Relaxed structures from a DFT study of an ordered alloy with Be on 1 of 8 Al sites in AlN (P63mc); wurtzite structure, neutral Al7BeN8 cell of symmetry P3m1, in shear on (10-10) along [-12-10]

They can include metastable forms, forms that only their symmetry keeps from distorting, and reference structures, such as a clean host or a free molecule. Many lattices were held, and may come from another functional.

The crystal with its guest (Al7BeN8), relaxed in r2SCAN with the lattice free:
{"group": "P3m1", "cell": {"a": 6.178, "c": 4.9}, "sites": [["Al", "1a", 0, 0, 0.5032], ["Al", "3d", 0.1668, 0.3336, 0.0048], ["Al", "3d", 0.5025, 0.0049, 0.5043], ["Be", "1c", "2/3", "1/3", 0.0043], ["N", "1a", 0, 0, 0.119], ["N", "1c", "2/3", "1/3", 0.6311], ["N", "3d", 0.167, 0.3339, 0.6175], ["N", "3d", 0.5049, 0.0097, 0.1155]]}

The crystal with its guest (7 Al, 1 Be and 8 N atoms), relaxed in r2SCAN with its shear strain held at 1.4% and its other strains free:
16
Lattice="0.0011 4.9007 0 -3.0138 0.0001 5.3492 3.1636 0.0001 5.3492" pbc="T T T"
Al 0.044 2.428 1.769
N 0.061 4.332 1.758
N 0.053 1.875 3.565
Al 0.056 4.878 3.567
Al -1.487 2.429 4.485
Al 1.603 2.434 4.458
N -1.488 4.334 4.509
N 1.603 4.318 4.458
N -1.45 1.805 6.241
N 1.637 1.875 6.244
Be -1.441 4.885 6.242
Al 1.635 4.877 6.243
Al 0.071 2.43 7.119
N 0.046 4.336 7.106
N 0.134 1.875 8.913
Al 0.133 4.876 8.913

The crystal with its guest (7 Al, 1 Be and 8 N atoms), relaxed in r2SCAN with its shear strain held at 3.5% and its other strains free:
16
Lattice="0.0028 4.9132 0 -2.8971 -0.0001 5.3436 3.2716 -0.0001 5.3436" pbc="T T T"
Al 0.076 2.434 1.765
N 0.08 4.335 1.761
N 0.14 1.876 3.562
Al 0.142 4.896 3.566
Al -1.397 2.436 4.482
Al 1.692 2.442 4.453
N -1.403 4.338 4.501
N 1.687 4.326 4.454
Be -1.287 0.009 6.239
N -1.306 1.797 6.233
N 1.774 1.876 6.235
Al 1.768 4.894 6.235
Al 0.214 2.441 7.111
N 0.185 4.343 7.099
N 0.331 1.877 8.901
Al 0.329 4.892 8.899

The crystal with its guest (7 Al, 1 Be and 8 N atoms), relaxed in r2SCAN with its shear strain held at 7% and its other strains free:
16
Lattice="0.005 4.9293 0 -2.6999 0.001 5.3396 3.4489 0.001 5.3396" pbc="T T T"
Al 0.129 2.442 1.764
N 0.117 4.341 1.767
N 0.284 1.879 3.556
Al 0.283 4.92 3.567
Al -1.245 2.444 4.481
Al 1.838 2.453 4.45
N -1.259 4.344 4.497
N 1.826 4.336 4.454
Be -1.044 0.036 6.242
N -1.065 1.793 6.225
N 2.004 1.88 6.224
Al 1.988 4.918 6.227
Al 0.454 2.455 7.105
N 0.418 4.353 7.099
N 0.661 1.879 8.888
Al 0.652 4.915 8.886

The crystal with its guest (7 Al, 1 Be and 8 N atoms), relaxed in r2SCAN with its shear strain held at 10.5% and its other strains free:
16
Lattice="0.0044 4.9403 0 -2.4971 0.0048 5.3447 3.6206 0.0048 5.3447" pbc="T T T"
Al 0.183 2.452 1.767
N 0.159 4.349 1.777
N 0.428 1.883 3.551
Al 0.417 4.939 3.571
Al -1.088 2.453 4.489
Al 1.981 2.464 4.455
N -1.115 4.349 4.504
N 1.957 4.346 4.465
N -0.822 1.794 6.224
N 2.233 1.885 6.219
Al 2.204 4.938 6.23
Be -0.815 0.057 6.261
Al 0.695 2.469 7.113
N 0.651 4.362 7.115
N 0.992 1.885 8.886
Al 0.973 4.935 8.888

The crystal with its guest (7 Al, 1 Be and 8 N atoms), relaxed in r2SCAN with its shear strain held at 14% and its other strains free:
16
Lattice="0.0017 4.9401 0 -2.2914 0.0135 5.3605 3.7894 0.0135 5.3605" pbc="T T T"
Al 0.238 2.458 1.776
N 0.203 4.354 1.791
N 0.573 1.888 3.55
Al 0.546 4.946 3.583
Al -0.931 2.457 4.504
Al 2.12 2.471 4.469
N -0.974 4.349 4.518
N 2.084 4.352 4.489
N -0.577 1.802 6.23
N 2.462 1.897 6.224
Al 2.418 4.951 6.243
Be -0.589 0.077 6.303
Al 0.936 2.482 7.134
N 0.881 4.371 7.149
N 1.322 1.895 8.898
Al 1.289 4.948 8.907

The crystal with its guest (7 Al, 1 Be and 8 N atoms), relaxed in r2SCAN with its shear strain held at 17.5% and its other strains free:
16
Lattice="-0.0035 4.9276 0 -2.0817 0.0246 5.3912 3.9542 0.0246 5.3912" pbc="T T T"
Al 0.291 2.456 1.79
N 0.246 4.353 1.814
N 0.715 1.893 3.553
Al 0.673 4.939 3.605
Al -0.773 2.451 4.534
Al 2.256 2.473 4.497
N -0.835 4.341 4.543
N 2.207 4.351 4.528
N 2.688 1.908 6.241
N -0.33 1.812 6.253
Al 2.627 4.949 6.27
Be -0.356 0.097 6.369
Al 1.177 2.489 7.177
N 1.109 4.378 7.207
N 1.65 1.909 8.93
Al 1.601 4.951 8.947

The crystal with its guest (7 Al, 1 Be and 8 N atoms), relaxed in r2SCAN with its shear strain held at 21% and its other strains free:
16
Lattice="-0.0099 4.9086 0 -1.8674 0.0384 5.4294 4.1144 0.0384 5.4294" pbc="T T T"
Al 0.343 2.45 1.812
N 0.288 4.348 1.843
N 0.854 1.898 3.56
Al 0.799 4.925 3.631
Al 2.386 2.471 4.532
Al -0.617 2.442 4.572
N -0.698 4.33 4.573
N 2.326 4.349 4.578
N -0.081 1.825 6.281
N 2.912 1.923 6.263
Al 2.837 4.944 6.303
Be -0.115 0.122 6.45
Al 1.418 2.496 7.232
N 1.339 4.383 7.275
N 1.976 1.924 8.971
Al 1.911 4.948 8.996

The crystal with its guest (7 Al, 1 Be and 8 N atoms), relaxed in r2SCAN with its shear strain held at 24.5% and its other strains free:
16
Lattice="-0.0178 4.8821 0 -1.652 0.0533 5.4688 4.2736 0.0533 5.4688" pbc="T T T"
Al 0.392 2.439 1.836
N 0.328 4.338 1.872
N 0.988 1.901 3.567
Al 0.919 4.902 3.659
Al -0.468 2.427 4.617
Al 2.509 2.465 4.568
N -0.567 4.312 4.605
N 2.44 4.342 4.624
N 0.17 1.839 6.311
N 3.139 1.939 6.281
Al 3.049 4.93 6.326
Be 0.144 0.151 6.546
Al 1.66 2.499 7.29
N 1.572 4.387 7.346
N 2.301 1.941 9.01
Al 2.219 4.938 9.043

The crystal with its guest (7 Al, 1 Be and 8 N atoms), relaxed in r2SCAN with its shear strain held at 28% and its other strains free:
16
Lattice="-0.0168 4.8492 0 -1.4285 0.0695 5.5022 4.4245 0.0695 5.5022" pbc="T T T"
Al 0.456 2.426 1.901
N 0.397 4.326 1.936
N 1.077 1.9 3.617
Al 1.001 4.875 3.726
Al 2.613 2.453 4.574
N 2.544 4.33 4.635
Al -0.375 2.403 4.708
N -0.482 4.296 4.674
N 3.419 1.959 6.243
Al 3.336 4.897 6.298
N 0.443 1.853 6.363
Be 0.43 0.186 6.661
Al 1.947 2.506 7.301
N 1.861 4.386 7.359
N 2.611 1.961 9
Al 2.523 4.925 9.04

The crystal with its guest (7 Al, 1 Be and 8 N atoms), relaxed in r2SCAN with its shear strain held at 26.25% and its other strains free:
16
Lattice="-0.0175 4.8682 0 -1.5427 0.0638 5.4879 4.3514 0.0638 5.4879" pbc="T T T"
Al 0.421 2.434 1.854
N 0.357 4.334 1.89
N 1.053 1.904 3.575
Al 0.981 4.892 3.678
Al -0.399 2.419 4.642
Al 2.57 2.463 4.586
N -0.504 4.304 4.619
N 2.5 4.341 4.647
N 0.299 1.849 6.326
N 3.259 1.95 6.286
Al 3.166 4.924 6.335
Be 0.277 0.173 6.597
Al 1.786 2.506 7.313
N 1.697 4.393 7.376
N 2.46 1.955 9.023
Al 2.373 4.939 9.06

The crystal with its guest (7 Al, 1 Be and 8 N atoms), relaxed in r2SCAN with its shear strain held at 23.21% and its other strains free:
16
Lattice="-0.0152 4.8935 0 -1.7314 0.0484 5.4547 4.2149 0.0484 5.4547" pbc="T T T"
Al 0.375 2.445 1.827
N 0.315 4.343 1.861
N 0.939 1.9 3.565
Al 0.874 4.913 3.65
Al -0.524 2.433 4.599
Al 2.464 2.469 4.556
N -0.617 4.319 4.59
N 2.397 4.346 4.608
N 0.078 1.835 6.299
N 3.056 1.934 6.276
Al 2.971 4.938 6.32
Be 0.048 0.142 6.513
Al 1.571 2.5 7.268
N 1.486 4.388 7.32
N 2.18 1.936 8.996
Al 2.102 4.945 9.026

The crystal with its guest (Al7BeN8), relaxed in PBEsol with the lattice free:
{"group": "P3m1", "cell": {"a": 6.193, "c": 4.901}, "sites": [["Al", "1a", 0, 0, 0.5038], ["Al", "3d", 0.1671, 0.3341, 0.0056], ["Al", "3d", 0.5029, 0.0059, 0.5044], ["Be", "1c", "2/3", "1/3", 0.0023], ["N", "1a", 0, 0, 0.1184], ["N", "1c", "2/3", "1/3", 0.6346], ["N", "3d", 0.1671, 0.3342, 0.6169], ["N", "3d", 0.5057, 0.0114, 0.1148]]}

The crystal with its guest (7 Al, 1 Be and 8 N atoms), relaxed in PBEsol with its shear strain held at 1.4% and its other strains free:
16
Lattice="0.001 4.9029 0 -3.021 0 5.3628 3.1712 0 5.3628" pbc="T T T"
Al 0.047 2.43 1.772
N 0.07 4.338 1.758
N 0.053 1.878 3.573
Al 0.054 4.877 3.575
Al -1.49 2.43 4.501
Al 1.607 2.433 4.469
N -1.492 4.339 4.53
N 1.606 4.322 4.469
N -1.454 1.791 6.256
N 1.641 1.878 6.261
Be -1.449 4.893 6.257
Al 1.64 4.876 6.261
Al 0.068 2.431 7.135
N 0.039 4.341 7.12
N 0.136 1.878 8.935
Al 0.136 4.876 8.934

The crystal with its guest (7 Al, 1 Be and 8 N atoms), relaxed in PBEsol with its shear strain held at 3.5% and its other strains free:
16
Lattice="0.0021 4.9099 0 -2.9049 0.0002 5.3605 3.2803 0.0002 5.3605" pbc="T T T"
Al 0.078 2.433 1.77
N 0.093 4.34 1.759
N 0.139 1.879 3.572
Al 0.139 4.888 3.575
Al -1.401 2.434 4.5
Al 1.696 2.438 4.467
N -1.406 4.342 4.528
N 1.691 4.327 4.468
N -1.31 1.789 6.253
N 1.779 1.879 6.256
Be -1.301 4.909 6.257
Al 1.774 4.886 6.257
Al 0.211 2.437 7.132
N 0.178 4.346 7.118
N 0.334 1.879 8.928
Al 0.332 4.884 8.927

The crystal with its guest (7 Al, 1 Be and 8 N atoms), relaxed in PBEsol with its shear strain held at 7% and its other strains free:
16
Lattice="0.0025 4.9243 0 -2.7062 0.0008 5.3587 3.4571 0.0008 5.3587" pbc="T T T"
Al 0.13 2.442 1.77
N 0.13 4.346 1.766
N 0.284 1.882 3.567
Al 0.278 4.909 3.577
Al -1.248 2.442 4.501
Al 1.841 2.448 4.466
N -1.262 4.348 4.528
N 1.828 4.336 4.471
N -1.069 1.786 6.246
N 2.009 1.882 6.247
Be -1.064 0.019 6.261
Al 1.994 4.907 6.252
Al 0.45 2.449 7.129
N 0.41 4.354 7.121
N 0.665 1.881 8.918
Al 0.657 4.904 8.918

The crystal with its guest (7 Al, 1 Be and 8 N atoms), relaxed in PBEsol with its shear strain held at 10.5% and its other strains free:
16
Lattice="0.0004 4.9357 0 -2.5024 0.0034 5.3631 3.6287 0.0034 5.3631" pbc="T T T"
Al 0.183 2.451 1.774
N 0.168 4.354 1.777
N 0.429 1.885 3.562
Al 0.412 4.928 3.581
Al -1.092 2.451 4.507
Al 1.983 2.457 4.47
N 1.959 4.344 4.482
N -1.119 4.353 4.537
N -0.825 1.785 6.243
N 2.238 1.887 6.241
Be -0.833 0.037 6.276
Al 2.209 4.928 6.254
Al 0.69 2.461 7.135
N 0.64 4.362 7.136
N 0.997 1.885 8.914
Al 0.978 4.922 8.919

The crystal with its guest (7 Al, 1 Be and 8 N atoms), relaxed in PBEsol with its shear strain held at 14% and its other strains free:
16
Lattice="-0.0035 4.9406 0 -2.2935 0.0089 5.3763 3.7953 0.0089 5.3763" pbc="T T T"
Al 0.234 2.459 1.782
N 0.204 4.359 1.796
N 0.574 1.89 3.559
Al 0.542 4.94 3.59
Al -0.934 2.457 4.522
Al 2.121 2.466 4.483
N 2.084 4.351 4.502
N -0.975 4.356 4.556
N -0.58 1.789 6.248
N 2.465 1.893 6.241
Be -0.602 0.054 6.303
Al 2.421 4.941 6.263
Al 0.93 2.472 7.154
N 0.868 4.369 7.167
N 1.329 1.892 8.921
Al 1.298 4.937 8.933

The crystal with its guest (7 Al, 1 Be and 8 N atoms), relaxed in PBEsol with its shear strain held at 17.5% and its other strains free:
16
Lattice="-0.0077 4.9312 0 -2.0804 0.0167 5.4028 3.9577 0.0167 5.4028" pbc="T T T"
Al 0.284 2.458 1.798
N 0.24 4.357 1.823
N 0.718 1.893 3.561
Al 0.671 4.934 3.607
Al 2.258 2.466 4.507
N 2.208 4.35 4.537
Al -0.773 2.456 4.552
N -0.83 4.352 4.59
Be -0.373 0.069 6.346
N -0.332 1.795 6.265
N 2.691 1.902 6.252
Al 2.631 4.941 6.284
Al 1.17 2.476 7.193
N 1.096 4.371 7.219
N 1.663 1.901 8.945
Al 1.618 4.937 8.967

The crystal with its guest (7 Al, 1 Be and 8 N atoms), relaxed in PBEsol with its shear strain held at 24.5% and its other strains free:
16
Lattice="-0.0176 4.878 0 -1.6413 0.0246 5.4682 4.2694 0.0246 5.4682" pbc="T T T"
Al 0.365 2.424 1.859
N 0.294 4.327 1.911
N 1.006 1.888 3.577
Al 0.936 4.875 3.649
Al -0.455 2.424 4.642
Al 2.527 2.437 4.563
N 2.463 4.316 4.608
N -0.532 4.322 4.699
N 0.157 1.792 6.318
N 3.135 1.903 6.268
Al 3.053 4.887 6.318
Be 0.088 0.08 6.437
Al 1.642 2.448 7.287
N 1.549 4.344 7.332
N 2.343 1.904 8.992
Al 2.279 4.881 9.033

The crystal with its guest (7 Al, 1 Be and 8 N atoms), relaxed in PBEsol with its shear strain held at 21% and its other strains free:
16
Lattice="-0.0141 4.9104 0 -1.8632 0.0204 5.4346 4.1159 0.0204 5.4346" pbc="T T T"
Al 0.329 2.446 1.822
N 0.269 4.346 1.861
N 0.862 1.891 3.566
Al 0.802 4.912 3.626
Al 2.392 2.455 4.536
Al -0.614 2.444 4.59
N -0.684 4.34 4.639
N 2.332 4.337 4.576
N -0.086 1.794 6.287
N 2.913 1.903 6.263
Al 2.839 4.921 6.306
Be -0.143 0.075 6.389
Al 1.407 2.466 7.239
N 1.322 4.361 7.277
N 1.999 1.902 8.972
Al 1.942 4.916 9.005

The crystal with its guest (Al7BeN8), relaxed in RPBE with the lattice free:
{"group": "P3m1", "cell": {"a": 6.253, "c": 4.974}, "sites": [["Al", "1c", "2/3", "1/3", 0.4969], ["Al", "3d", 0.1694, 0.3389, 0.4963], ["Al", "3d", 0.3327, 0.1664, 0.9953], ["Be", "1b", "1/3", "2/3", 0.9995], ["N", "1b", "1/3", "2/3", 0.366], ["N", "1c", "2/3", "1/3", 0.8807], ["N", "3d", 0.1718, 0.3436, 0.8839], ["N", "3d", 0.3328, 0.1664, 0.3821]]}

The crystal with its guest (7 Al, 1 Be and 8 N atoms), relaxed in RPBE with its shear strain held at 1.4% and its other strains free:
16
Lattice="0.0014 4.975 0 -3.0502 0 5.4144 3.2018 0 5.4144" pbc="T T T"
Al 0.047 2.468 1.789
N 0.064 4.396 1.778
N 0.055 1.9 3.609
Al 0.055 4.953 3.61
Al -1.504 2.469 4.542
Al 1.623 2.473 4.512
N 1.622 4.382 4.512
N -1.506 4.397 4.567
N -1.468 1.82 6.317
N 1.657 1.901 6.32
Be -1.459 4.973 6.318
Al 1.655 4.952 6.32
Al 0.071 2.47 7.204
N 0.044 4.398 7.191
N 0.136 1.902 9.022
Al 0.136 4.952 9.02

The crystal with its guest (7 Al, 1 Be and 8 N atoms), relaxed in RPBE with its shear strain held at 3.5% and its other strains free:
16
Lattice="0.0028 4.9815 0 -2.9334 0.0001 5.412 3.3124 0.0001 5.412" pbc="T T T"
Al 0.079 2.471 1.788
N 0.086 4.396 1.781
N 0.142 1.901 3.607
Al 0.142 4.963 3.611
Al -1.414 2.472 4.541
Al 1.713 2.476 4.51
N 1.708 4.385 4.511
N -1.42 4.399 4.564
Be -1.31 0.01 6.318
N -1.322 1.817 6.313
N 1.797 1.902 6.315
Al 1.791 4.962 6.316
Al 0.216 2.476 7.201
N 0.184 4.404 7.189
N 0.336 1.902 9.015
Al 0.334 4.96 9.013

The crystal with its guest (7 Al, 1 Be and 8 N atoms), relaxed in RPBE with its shear strain held at 7% and its other strains free:
16
Lattice="0.0042 4.9934 0 -2.7341 0.0013 5.4109 3.4922 0.0013 5.4109" pbc="T T T"
Al 0.133 2.477 1.787
N 0.125 4.401 1.787
N 0.288 1.904 3.603
Al 0.282 4.983 3.613
Al -1.259 2.479 4.542
Al 1.862 2.485 4.51
N 1.848 4.394 4.514
N -1.275 4.403 4.563
Be -1.07 0.031 6.325
N -1.079 1.813 6.308
N 2.03 1.905 6.307
Al 2.013 4.98 6.312
Al 0.459 2.487 7.2
N 0.419 4.411 7.192
N 0.67 1.905 9.006
Al 0.661 4.977 9.005

The crystal with its guest (7 Al, 1 Be and 8 N atoms), relaxed in RPBE with its shear strain held at 10.5% and its other strains free:
16
Lattice="0.0029 5.003 0 -2.5299 0.0054 5.4158 3.667 0.0054 5.4158" pbc="T T T"
Al 0.187 2.486 1.791
N 0.167 4.408 1.797
N 0.434 1.908 3.599
Al 0.417 5 3.618
Al -1.101 2.487 4.549
Al 2.007 2.495 4.514
N 1.981 4.402 4.525
N -1.131 4.408 4.569
Be -0.838 0.051 6.344
N -0.833 1.814 6.306
N 2.262 1.91 6.302
Al 2.231 5 6.315
Al 0.702 2.5 7.206
N 0.652 4.419 7.208
N 1.005 1.91 9.004
Al 0.985 4.996 9.007

The crystal with its guest (7 Al, 1 Be and 8 N atoms), relaxed in RPBE with its shear strain held at 14% and its other strains free:
16
Lattice="-0.0007 5.0059 0 -2.3212 0.0127 5.4299 3.8374 0.0127 5.4299" pbc="T T T"
Al 0.242 2.495 1.798
N 0.208 4.414 1.812
N 0.58 1.913 3.596
Al 0.547 5.011 3.629
Al 2.148 2.504 4.527
N 2.108 4.409 4.547
Al -0.942 2.492 4.563
N -0.987 4.408 4.583
N -0.586 1.82 6.312
N 2.493 1.919 6.305
Al 2.446 5.014 6.327
Be -0.608 0.07 6.38
Al 0.946 2.514 7.225
N 0.884 4.429 7.24
N 1.338 1.919 9.013
Al 1.305 5.011 9.023

The crystal with its guest (7 Al, 1 Be and 8 N atoms), relaxed in RPBE with its shear strain held at 17.5% and its other strains free:
16
Lattice="-0.0056 4.9957 0 -2.1085 0.0243 5.4591 4.0037 0.0243 5.4591" pbc="T T T"
Al 0.295 2.494 1.813
N 0.25 4.414 1.835
N 0.724 1.918 3.599
Al 0.676 5.007 3.649
Al -0.782 2.49 4.592
Al 2.286 2.507 4.552
N -0.845 4.404 4.611
N 2.233 4.41 4.586
N -0.337 1.831 6.331
N 2.721 1.933 6.32
Be -0.374 0.091 6.441
Al 2.658 5.018 6.352
Al 1.189 2.523 7.266
N 1.116 4.436 7.295
N 1.672 1.932 9.042
Al 1.622 5.016 9.061

The crystal with its guest (7 Al, 1 Be and 8 N atoms), relaxed in RPBE with its shear strain held at 21% and its other strains free:
16
Lattice="-0.0123 4.9796 0 -1.8914 0.0363 5.4944 4.1657 0.0363 5.4944" pbc="T T T"
Al 0.347 2.49 1.834
N 0.289 4.409 1.864
N 0.866 1.922 3.604
Al 0.803 4.996 3.674
Al -0.623 2.483 4.628
Al 2.419 2.507 4.585
N -0.705 4.394 4.642
N 2.354 4.407 4.631
N 2.947 1.946 6.339
N -0.086 1.842 6.356
Al 2.869 5.014 6.38
Be -0.129 0.115 6.516
Al 1.432 2.53 7.316
N 1.347 4.441 7.36
N 2.004 1.946 9.077
Al 1.937 5.014 9.105

The crystal with its guest (7 Al, 1 Be and 8 N atoms), relaxed in RPBE with its shear strain held at 24.5% and its other strains free:
16
Lattice="-0.0164 4.9565 0 -1.6731 0.0512 5.5306 4.3264 0.0512 5.5306" pbc="T T T"
Al 0.397 2.481 1.857
N 0.333 4.401 1.895
N 1.004 1.927 3.61
Al 0.932 4.978 3.701
Al 2.548 2.503 4.617
Al -0.468 2.47 4.671
N -0.569 4.378 4.669
N 2.475 4.403 4.675
N 0.169 1.855 6.385
N 3.176 1.961 6.352
Al 3.087 5.004 6.403
Be 0.128 0.147 6.604
Al 1.678 2.536 7.369
N 1.585 4.447 7.424
N 2.335 1.964 9.111
Al 2.253 5.009 9.145

The crystal with its guest (7 Al, 1 Be and 8 N atoms), relaxed in RPBE with its shear strain held at 28% and its other strains free:
16
Lattice="-0.018 4.9267 0 -1.4516 0.08 5.5735 4.484 0.08 5.5735" pbc="T T T"
Al 0.46 2.474 1.912
N 0.401 4.397 1.944
N 1.107 1.935 3.649
Al 1.025 4.962 3.766
Al 2.659 2.504 4.639
Al -0.36 2.453 4.75
N -0.477 4.362 4.707
N 2.582 4.405 4.709
N 3.445 1.997 6.34
N 0.438 1.887 6.438
Al 3.355 4.995 6.398
Be 0.424 0.206 6.756
Al 1.955 2.561 7.405
N 1.864 4.468 7.469
N 2.648 2.002 9.126
Al 2.553 5.019 9.167

The crystal with its guest (7 Al, 1 Be and 8 N atoms), relaxed in RPBE with its shear strain held at 26.25% and its other strains free:
16
Lattice="-0.0192 4.9413 0 -1.5632 0.0686 5.5551 4.4061 0.0686 5.5551" pbc="T T T"
Al 0.429 2.478 1.883
N 0.365 4.4 1.918
N 1.059 1.933 3.629
Al 0.979 4.972 3.735
Al 2.605 2.506 4.634
Al -0.412 2.462 4.706
N -0.524 4.37 4.682
N 2.528 4.406 4.699
N 0.301 1.875 6.411
N 3.308 1.983 6.355
Al 3.216 5.003 6.408
Be 0.277 0.181 6.688
Al 1.813 2.552 7.393
N 1.719 4.462 7.453
N 2.49 1.987 9.125
Al 2.399 5.019 9.163

The crystal with its guest (7 Al, 1 Be and 8 N atoms), relaxed in RPBE with its shear strain held at 23.26% and its other strains free:
16
Lattice="-0.0166 4.9657 0 -1.7523 0.0561 5.5254 4.2714 0.0561 5.5254" pbc="T T T"
Al 0.385 2.489 1.85
N 0.325 4.41 1.879
N 0.952 1.931 3.612
Al 0.88 4.992 3.701
Al 2.5 2.513 4.612
N -0.629 4.383 4.642
Al -0.529 2.476 4.658
N 2.426 4.414 4.669
N 0.081 1.864 6.382
N 3.099 1.97 6.358
Al 3.011 5.021 6.403
Be 0.05 0.156 6.616
Al 1.594 2.55 7.36
N 1.503 4.462 7.413
N 2.21 1.972 9.111
Al 2.128 5.029 9.141
